Relaxed structures: P63mc CdS(11-20) on F-43m CdTe(110)

2 cells of CdS(11-20) on 3 of CdTe(110), with [0001] along [001]; the film is strained by −3.5% and −3.7% in the plane and +4.5% along its normal. The learned potential PET-MAD placed the film on the substrate, for up to three pairs of terminations. DFT then relaxed up to 6 Å on each side of the interface, with the rest of the substrate held and the rest of the film rigid, and the same atoms of each slab alone.

The strained slab of P63mc CdS(11-20) alone (36 Cd and 36 S atoms), relaxed in r2SCAN+rVV10:
72
Lattice="0 6.5269 0 -13.8457 0 0 0 0 30.72" pbc="T T F"
S -8.266 5.876 6.547
S -1.343 5.875 6.547
S -11.077 2.61 6.552
S -4.155 2.609 6.551
Cd -10.413 0.344 7.167
Cd -3.491 0.343 7.166
Cd -8.929 3.61 7.159
Cd -2.006 3.608 7.159
Cd -12.015 3.244 8.784
Cd -5.092 3.244 8.784
Cd -7.325 6.511 8.778
Cd -0.402 6.512 8.778
S -7.506 2.526 8.909
S -0.583 2.526 8.909
S -11.837 5.786 8.912
S -4.914 5.787 8.911
S -10.951 2.543 10.999
S -4.028 2.543 10.999
S -8.392 5.807 10.994
S -1.469 5.807 10.994
Cd -10.795 0.019 11.077
Cd -3.873 0.019 11.077
Cd -8.548 3.283 11.073
Cd -1.625 3.283 11.073
S -7.444 2.523 13.191
S -0.522 2.523 13.191
Cd -11.972 3.26 13.192
Cd -5.049 3.26 13.192
S -11.902 5.783 13.192
S -4.979 5.783 13.192
Cd -7.388 6.523 13.193
Cd -0.465 6.523 13.193
S -10.906 2.523 15.359
S -3.983 2.523 15.359
Cd -8.511 3.26 15.359
Cd -1.588 3.26 15.359
S -8.441 5.783 15.36
S -1.518 5.783 15.36
Cd -10.849 6.523 15.361
Cd -3.927 6.523 15.361
S -7.444 2.523 17.527
S -0.522 2.523 17.527
Cd -11.972 3.26 17.527
Cd -5.049 3.26 17.527
S -11.902 5.783 17.527
S -4.979 5.783 17.527
Cd -7.388 6.523 17.528
Cd -0.465 6.523 17.528
Cd -10.798 0.022 19.645
Cd -3.875 0.022 19.645
Cd -8.549 3.286 19.645
Cd -1.627 3.286 19.645
S -10.952 2.543 19.723
S -4.029 2.543 19.723
S -8.395 5.807 19.727
S -1.473 5.807 19.727
S -7.506 2.527 21.81
S -0.583 2.527 21.81
S -11.844 5.788 21.808
S -4.921 5.788 21.808
Cd -12.015 3.248 21.938
Cd -5.093 3.248 21.938
Cd -7.332 6.513 21.944
Cd -0.409 6.513 21.944
Cd -10.422 0.344 23.553
Cd -3.499 0.344 23.553
Cd -8.929 3.606 23.559
Cd -2.006 3.606 23.559
S -11.079 2.61 24.169
S -4.156 2.61 24.169
S -8.272 5.872 24.173
S -1.349 5.872 24.173
